Relaxed structures: Ru(0001) on TiO2-ended BaTiO3(001) (cubic perovskite structure)

The metal film is strained to fit the substrate, and the learned potential PET-MAD placed it. DFT then relaxed the substrate's upper half and the film's two nearest planes, with the rest of the film rigid.

The substrate's slab alone (15 Ba, 45 O and 15 Ti atoms), relaxed in r2SCAN+rVV10:
75
Lattice="3.9824 3.9824 0 -7.9648 11.9472 0 0 0 29.4831" pbc="T T F"
Ba 0.006 0.007 5.522
O 1.987 1.987 5.5
Ba 0.006 3.989 5.522
O -1.995 5.97 5.5
O 1.987 5.97 5.5
Ba -3.976 7.972 5.522
Ba 0.006 7.972 5.522
O -5.978 9.952 5.5
O -1.995 9.952 5.5
Ba -3.976 11.954 5.522
O -0.008 1.987 7.413
Ti 2.004 2.006 7.386
O -1.995 3.974 7.413
O 1.987 3.974 7.413
Ti -1.978 5.988 7.386
O -0.008 5.969 7.413
Ti 2.004 5.988 7.386
O -1.995 7.957 7.413
Ti -5.96 9.97 7.386
O -3.99 9.952 7.413
Ti -1.978 9.97 7.386
O -0.008 9.952 7.413
O -5.978 11.939 7.413
O -1.995 11.939 7.413
O -3.99 13.934 7.413
Ba 0 0 9.457
O 1.991 1.991 9.457
Ba 0 3.982 9.457
O -1.991 5.974 9.457
O 1.991 5.974 9.457
Ba -3.982 7.965 9.457
Ba 0 7.965 9.457
O -5.974 9.956 9.457
O -1.991 9.956 9.457
Ba -3.982 11.947 9.457
O 0.048 2.02 11.434
O -1.964 4.035 11.436
O 2.017 4.035 11.437
Ti -2.055 5.905 11.411
Ti 1.927 5.904 11.409
O -3.933 6.003 11.435
O 0.05 6.003 11.435
O -1.964 8.018 11.435
Ti -6.04 9.884 11.41
Ti -2.056 9.885 11.411
O -3.935 9.984 11.435
O -5.949 11.999 11.437
O -1.966 11.999 11.435
Ti -6.039 13.868 11.41
O -3.935 13.966 11.434
O 1.989 2.015 13.445
O -1.989 6.002 13.444
O 1.994 5.999 13.446
O -5.979 9.975 13.446
O -1.993 9.979 13.445
Ba 0.007 3.969 13.52
Ba -3.977 7.949 13.522
Ba 0.01 7.952 13.523
Ba -3.982 11.927 13.521
Ba -3.978 15.912 13.521
Ti -1.909 5.905 15.319
Ti 2.072 5.901 15.317
Ti -5.903 9.875 15.317
Ti -1.915 9.883 15.319
Ti -5.901 13.861 15.318
O -0.094 2.056 15.448
O -2.045 4.095 15.442
O 1.935 4.088 15.441
O -0.087 6.041 15.445
O -2.051 8.065 15.444
O -4.083 10.013 15.448
O -0.098 10.017 15.447
O -6.038 12.044 15.437
O -2.055 12.044 15.442
O -4.081 13.996 15.449

The substrate's slab alone (15 Ba, 45 O and 15 Ti atoms), relaxed in r2SCAN+rVV10:
75
Lattice="3.9824 3.9824 0 -7.9648 11.9472 0 0 0 29.4831" pbc="T T F"
Ba 0.006 0.007 5.522
O 1.987 1.987 5.5
Ba 0.006 3.989 5.522
O -1.995 5.97 5.5
O 1.987 5.97 5.5
Ba -3.976 7.972 5.522
Ba 0.006 7.972 5.522
O -5.978 9.952 5.5
O -1.995 9.952 5.5
Ba -3.976 11.954 5.522
O -0.008 1.987 7.413
Ti 2.004 2.006 7.386
O -1.995 3.974 7.413
O 1.987 3.974 7.413
Ti -1.978 5.988 7.386
O -0.008 5.969 7.413
Ti 2.004 5.988 7.386
O -1.995 7.957 7.413
Ti -5.96 9.97 7.386
O -3.99 9.952 7.413
Ti -1.978 9.97 7.386
O -0.008 9.952 7.413
O -5.978 11.939 7.413
O -1.995 11.939 7.413
O -3.99 13.934 7.413
Ba 0 0 9.457
O 1.991 1.991 9.457
Ba 0 3.982 9.457
O -1.991 5.974 9.457
O 1.991 5.974 9.457
Ba -3.982 7.965 9.457
Ba 0 7.965 9.457
O -5.974 9.956 9.457
O -1.991 9.956 9.457
Ba -3.982 11.947 9.457
O -0.005 1.992 11.428
O -1.993 3.987 11.428
O 1.989 3.987 11.428
Ti -1.984 5.966 11.404
O -0.005 5.975 11.428
Ti 1.998 5.966 11.404
O -1.993 7.97 11.428
Ti -5.966 9.948 11.404
Ti -1.984 9.948 11.404
O -3.988 9.957 11.428
O -0.005 9.957 11.428
O -5.976 11.952 11.428
O -1.993 11.952 11.428
Ti -5.966 13.931 11.404
O -3.988 13.94 11.428
O 1.979 2.003 13.434
O -2.004 5.985 13.434
O 1.979 5.985 13.434
O -5.986 9.967 13.434
O -2.004 9.968 13.434
Ba 0.011 3.971 13.506
Ba -3.972 7.953 13.506
Ba 0.011 7.953 13.506
Ba -7.954 11.936 13.506
Ba -3.972 11.936 13.506
Ti -1.914 5.895 15.31
Ti 2.068 5.895 15.31
Ti -5.896 9.878 15.31
Ti -1.914 9.878 15.31
Ti -5.896 13.86 15.31
O -0.1 2.05 15.435
O -2.051 4.081 15.435
O 1.931 4.081 15.435
O -0.1 6.033 15.435
O -2.052 8.064 15.435
O -4.082 10.015 15.435
O -0.1 10.015 15.435
O -6.034 12.046 15.435
O -2.051 12.046 15.435
O -4.082 13.998 15.435

The strained film alone (48 Ru atoms), relaxed in r2SCAN+rVV10:
48
Lattice="3.9824 3.9824 0 -7.9648 11.9472 0 0 0 29.4831" pbc="T T F"
Ru -0.578 1.631 17.831
Ru 1.413 3.622 17.831
Ru -1.241 4.286 17.831
Ru 0.75 6.277 17.831
Ru -1.905 6.941 17.831
Ru -4.56 7.605 17.831
Ru 0.086 8.932 17.831
Ru -2.569 9.596 17.831
Ru -5.224 10.26 17.831
Ru -3.233 12.251 17.831
Ru -5.888 12.915 17.831
Ru -3.896 14.906 17.831
Ru -0.12 3.165 19.847
Ru 1.871 5.156 19.847
Ru -0.784 5.82 19.847
Ru -3.439 6.484 19.847
Ru 1.207 7.811 19.847
Ru -1.448 8.475 19.847
Ru -4.103 9.139 19.847
Ru -2.111 11.13 19.847
Ru -4.766 11.793 19.847
Ru -7.421 12.457 19.847
Ru -2.775 13.785 19.847
Ru -5.43 14.448 19.847
Ru -0.577 1.636 21.937
Ru 1.414 3.627 21.937
Ru -1.241 4.291 21.937
Ru 0.75 6.282 21.937
Ru -1.905 6.946 21.937
Ru -4.56 7.609 21.937
Ru 0.087 8.937 21.937
Ru -2.569 9.601 21.937
Ru -5.223 10.264 21.937
Ru -3.232 12.256 21.937
Ru -5.887 12.919 21.937
Ru -3.896 14.911 21.937
Ru 0.529 0.53 24.065
Ru 2.52 2.521 24.065
Ru -0.135 3.185 24.065
Ru 1.857 5.176 24.065
Ru -0.799 5.84 24.065
Ru -3.453 6.503 24.065
Ru 1.193 7.831 24.065
Ru -1.462 8.494 24.065
Ru -4.117 9.158 24.065
Ru -2.126 11.149 24.065
Ru -4.781 11.813 24.065
Ru -2.79 13.804 24.065
